Relaxed surfaces of GaMn2InNi4 (P4/mmm)

Miller indices refer to the conventional cell with roughly a = 4.0 Å, c = 6.5 Å. A slab's termination, or an adsorbate's site, needn't be the most stable one. Unless it was free, the lattice is the bulk crystal's, which may come from another functional.

A (112) slab with C added as an adsorbate (1 C, 4 Ga, 4 In, 8 Mn and 16 Ni atoms, net moment 34.6 μB), relaxed in RPBE with the first 16 atoms held:
33
Lattice="5.6975 0 0 0 8.759 0 0 0 20.9943" pbc="T T F"
In 2.849 2.715 5.667
Ga 2.849 7.01 5.901
Mn 0 7.079 5.919
Mn 0 2.732 6.045
Ni 1.534 0.404 6.101
Ni 4.163 0.404 6.101
Ni 1.438 4.944 6.202
Ni 4.26 4.944 6.202
Ni 1.419 7.195 8.025
Ni 4.279 7.195 8.025
In 0 0.734 8.219
Mn 2.849 0.771 8.214
Ni 1.469 2.99 8.173
Ni 4.228 2.99 8.173
Ga 0 5.102 8.209
Mn 2.849 5.122 8.229
Ga 2.849 3.087 10.25
Mn 0 7.408 10.233
Mn 0 3.146 10.302
Ni 1.442 5.239 10.332
Ni 4.255 5.239 10.332
In 2.849 7.53 10.263
Ni 1.407 1.038 10.502
Ni 4.29 1.038 10.502
Ni 1.533 3.323 12.296
Ni 4.165 3.323 12.296
Ni 1.173 7.906 12.41
Ni 4.524 7.906 12.41
Ga 0 1.389 12.609
Mn 2.849 5.798 12.612
Mn 2.849 1.038 12.667
In 0 5.464 12.711
C 2.849 7.732 13.052

A (112) slab with O added as an adsorbate (4 Ga, 4 In, 8 Mn, 16 Ni and 1 O atoms, net moment 35.4 μB), relaxed in RPBE with the first 16 atoms held:
33
Lattice="5.6975 0 0 0 8.759 0 0 0 20.9943" pbc="T T F"
In 2.849 2.715 5.667
Ga 2.849 7.01 5.901
Mn 0 7.079 5.919
Mn 0 2.732 6.045
Ni 1.534 0.404 6.101
Ni 4.163 0.404 6.101
Ni 1.438 4.944 6.202
Ni 4.26 4.944 6.202
Ni 1.419 7.195 8.025
Ni 4.279 7.195 8.025
In 0 0.734 8.219
Mn 2.849 0.771 8.214
Ni 1.469 2.99 8.173
Ni 4.228 2.99 8.173
Ga 0 5.102 8.209
Mn 2.849 5.122 8.229
Mn 0 3.14 10.253
Ga 2.849 3.163 10.284
Ni 1.39 5.278 10.3
Ni 4.308 5.278 10.3
Mn 0 7.506 10.345
In 2.849 7.526 10.291
Ni 1.458 1.068 10.473
Ni 4.24 1.068 10.473
Ni 1.423 3.354 12.29
Ni 4.274 3.354 12.29
Mn 2.849 5.483 12.448
Ga 0 1.332 12.517
Ni 1.261 7.911 12.531
Ni 4.436 7.911 12.531
Mn 2.849 1.227 12.632
In 0 5.565 12.793
O 2.849 8.335 13.487

A (112) slab with O added as an adsorbate (4 Ga, 4 In, 8 Mn, 16 Ni and 1 O atoms, net moment 34.9 μB), relaxed in RPBE with the first 16 atoms held:
33
Lattice="5.6975 0 0 0 8.759 0 0 0 20.9943" pbc="T T F"
In 2.849 2.715 5.667
Ga 2.849 7.01 5.901
Mn 0 7.079 5.919
Mn 0 2.732 6.045
Ni 1.534 0.404 6.101
Ni 4.163 0.404 6.101
Ni 1.438 4.944 6.202
Ni 4.26 4.944 6.202
Ni 1.419 7.195 8.025
Ni 4.279 7.195 8.025
In 0 0.734 8.219
Mn 2.849 0.771 8.214
Ni 1.469 2.99 8.173
Ni 4.228 2.99 8.173
Ga 0 5.102 8.209
Mn 2.849 5.122 8.229
Mn 0 3.111 10.303
Ga 2.849 3.139 10.255
Ni 1.388 5.224 10.338
Ni 4.309 5.224 10.338
Mn 0 7.46 10.276
In 2.849 7.488 10.277
Ni 1.468 1.038 10.461
Ni 4.23 1.038 10.461
Ni 1.47 3.181 12.344
Ni 4.227 3.181 12.344
Ni 1.329 7.686 12.414
Ni 4.368 7.686 12.414
Ga 0 1.053 12.471
Mn 2.849 5.519 12.488
Mn 2.849 0.995 12.64
In 0 5.386 12.804
O 2.849 2.579 13.554

A (112) slab with O added as an adsorbate (4 Ga, 4 In, 8 Mn, 16 Ni and 1 O atoms, net moment 36.2 μB), relaxed in RPBE with the first 16 atoms held:
33
Lattice="5.6975 0 0 0 8.759 0 0 0 20.9943" pbc="T T F"
In 2.849 2.715 5.667
Ga 2.849 7.01 5.901
Mn 0 7.079 5.919
Mn 0 2.732 6.045
Ni 1.534 0.404 6.101
Ni 4.163 0.404 6.101
Ni 1.438 4.944 6.202
Ni 4.26 4.944 6.202
Ni 1.419 7.195 8.025
Ni 4.279 7.195 8.025
In 0 0.734 8.219
Mn 2.849 0.771 8.214
Ni 1.469 2.99 8.173
Ni 4.228 2.99 8.173
Ga 0 5.102 8.209
Mn 2.849 5.122 8.229
Ga 2.849 3.078 10.247
Mn 0 3.101 10.306
Ni 1.43 5.216 10.337
Ni 4.267 5.216 10.337
Mn 0 7.417 10.261
In 2.849 7.484 10.25
Ni 1.444 0.999 10.501
Ni 4.253 0.999 10.501
Ni 1.544 3.229 12.307
Ni 4.153 3.229 12.307
Ni 1.175 7.78 12.423
Ni 4.522 7.78 12.423
Ga 0 1.285 12.565
Mn 2.849 0.958 12.722
In 0 5.351 12.725
Mn 2.849 5.692 12.659
O 2.849 7.725 13.348

A (112) slab (4 Ga, 4 In, 8 Mn and 16 Ni atoms, net moment 36.5 μB), relaxed in RPBE with the first 16 atoms held:
32
Lattice="5.6975 0 0 0 8.759 0 0 0 20.9943" pbc="T T F"
In 2.849 2.715 5.667
Ga 2.849 7.01 5.901
Mn 0 7.079 5.919
Mn 0 2.732 6.045
Ni 1.534 0.404 6.101
Ni 4.163 0.404 6.101
Ni 1.438 4.944 6.202
Ni 4.26 4.944 6.202
Ni 1.419 7.195 8.025
Ni 4.279 7.195 8.025
In 0 0.734 8.219
Mn 2.849 0.771 8.214
Ni 1.469 2.99 8.173
Ni 4.228 2.99 8.173
Ga 0 5.102 8.209
Mn 2.849 5.122 8.229
Mn 0 3.126 10.266
Ga 2.849 3.143 10.289
Ni 1.383 5.255 10.326
Ni 4.315 5.255 10.326
Mn 0 7.476 10.278
In 2.849 7.513 10.282
Ni 1.428 1.049 10.479
Ni 4.269 1.049 10.479
Ni 1.411 3.305 12.298
Ni 4.287 3.305 12.298
Ni 1.31 7.847 12.4
Ni 4.387 7.847 12.4
Mn 2.849 5.52 12.46
Ga 0 1.242 12.612
Mn 2.849 1.172 12.591
In 0 5.533 12.834
